Relaxed surfaces of Hf3NbO (Pm-3m)

Miller indices refer to the conventional cell with roughly a = 4.5 Å. A slab's termination, or an adsorbate's site, needn't be the most stable one. Unless it was free, the lattice is the bulk crystal's, which may come from another functional.

A (100) slab (6 Hf, 2 Nb and 2 O atoms), relaxed in RPBE with the first 5 atoms held:
10
Lattice="4.4938 0 0 0 4.4938 0 0 0 21.7408" pbc="T T F"
Hf 2.247 0 9.747
Hf 0 2.247 9.747
O 2.247 2.247 9.747
Nb 0 0 11.994
Hf 2.247 2.247 11.994
Hf 2.247 2.247 7.523
Nb 0 0 7.756
Hf 2.247 0 14.091
Hf 0 2.247 14.091
O 2.247 2.247 14.438

A (100) slab (6 Hf, 2 Nb and 2 O atoms), relaxed in RPBE with the first 5 atoms held:
10
Lattice="4.4938 0 0 0 4.4938 0 0 0 21.7408" pbc="T T F"
Hf 2.247 2.247 6.273
Nb 0 0 6.506
Hf 2.247 0 8.497
Hf 0 2.247 8.497
O 2.247 2.247 8.497
Hf 2.247 2.247 10.75
Nb 0 0 10.926
Hf 2.247 0 12.935
Hf 0 2.247 12.935
O 2.247 2.247 13.267

A (100) slab (6 Hf, 2 Nb and 2 O atoms), relaxed in RPBE with the first 5 atoms held:
10
Lattice="4.4938 0 0 0 4.4938 0 0 0 21.7408" pbc="T T F"
O 2.247 2.247 6.053
Hf 2.247 0 6.4
Hf 0 2.247 6.4
Nb 0 0 8.497
Hf 2.247 2.247 8.497
O 2.247 2.247 10.714
Hf 2.247 0 10.838
Hf 0 2.247 10.838
Nb 0 0 12.798
Hf 2.247 2.247 13.031

A (100) slab with H added as an adsorbate (1 H, 12 Hf, 4 Nb and 4 O atoms), relaxed in RPBE with the first 10 atoms held:
21
Lattice="4.4938 4.4938 0 -4.4938 4.4938 0 0 0 21.7408" pbc="T T F"
O -2.247 2.247 6.053
O 2.247 2.247 6.053
Hf 0 2.247 6.4
Hf -2.247 4.494 6.4
Hf 2.247 4.494 6.4
Hf 0 6.741 6.4
Nb 0 0 8.497
Hf -2.247 2.247 8.497
Hf 2.247 2.247 8.497
Nb 0 4.494 8.497
O -2.246 2.25 10.712
O 2.252 2.253 10.73
Hf 0.004 2.268 10.826
Hf -2.27 4.499 10.824
Hf 2.27 4.483 10.81
Hf -0.011 6.718 10.806
Nb 0.019 4.512 12.748
Nb 0.057 0.067 12.868
Hf -2.299 6.686 13.049
Hf 2.223 6.725 12.987
H 1.001 1.072 14.279

A (100) slab with H added as an adsorbate (1 H, 12 Hf, 4 Nb and 4 O atoms), relaxed in RPBE with the first 10 atoms held:
21
Lattice="4.4938 4.4938 0 -4.4938 4.4938 0 0 0 21.7408" pbc="T T F"
O -2.247 2.247 6.053
O 2.247 2.247 6.053
Hf 0 2.247 6.4
Hf -2.247 4.494 6.4
Hf 2.247 4.494 6.4
Hf 0 6.741 6.4
Nb 0 0 8.497
Hf -2.247 2.247 8.497
Hf 2.247 2.247 8.497
Nb 0 4.494 8.497
O -2.253 2.264 10.748
O 2.253 2.264 10.748
Hf 0 6.507 10.737
Hf 0 2.429 10.855
Hf -2.443 4.509 10.855
Hf 2.443 4.509 10.855
Nb 0 4.41 12.802
Nb 0 0.147 12.937
Hf -1.991 6.794 13.047
Hf 1.991 6.794 13.047
H 0 7.452 13.996

A (100) slab with H added as an adsorbate (1 H, 12 Hf, 4 Nb and 4 O atoms), relaxed in RPBE with the first 10 atoms held:
21
Lattice="4.4938 4.4938 0 -4.4938 4.4938 0 0 0 21.7408" pbc="T T F"
Hf -2.247 2.247 6.273
Hf 2.247 2.247 6.273
Nb 0 0 6.506
Nb 0 4.494 6.506
O -2.247 2.247 8.497
Hf 0 2.247 8.497
O 2.247 2.247 8.497
Hf -2.247 4.494 8.497
Hf 2.247 4.494 8.497
Hf 0 6.741 8.497
Hf -2.193 2.252 10.774
Hf 2.193 2.252 10.774
Nb 0 4.518 10.797
Nb 0 8.949 10.797
Hf 0 6.361 12.929
Hf 0 2.7 13.013
Hf -2.719 4.527 12.999
Hf 2.719 4.527 12.999
O -2.272 2.295 13.166
O 2.272 2.295 13.166
H 0 0.848 14

A (100) slab (12 Hf, 4 Nb and 4 O atoms), relaxed in RPBE with the first 10 atoms held:
20
Lattice="4.4938 4.4938 0 -4.4938 4.4938 0 0 0 21.7408" pbc="T T F"
O -2.247 2.247 6.053
O 2.247 2.247 6.053
Hf 0 2.247 6.4
Hf -2.247 4.494 6.4
Hf 2.247 4.494 6.4
Hf 0 6.741 6.4
Nb 0 0 8.497
Hf -2.247 2.247 8.497
Hf 2.247 2.247 8.497
Nb 0 4.494 8.497
O -2.247 2.247 10.714
O 2.247 2.247 10.714
Hf 0 2.259 10.851
Hf -2.259 4.494 10.851
Hf 2.259 4.494 10.851
Hf 0 6.728 10.851
Nb 0.001 0.002 12.808
Nb -0.001 4.492 12.808
Hf 2.248 2.248 13.046
Hf 2.246 6.74 13.046
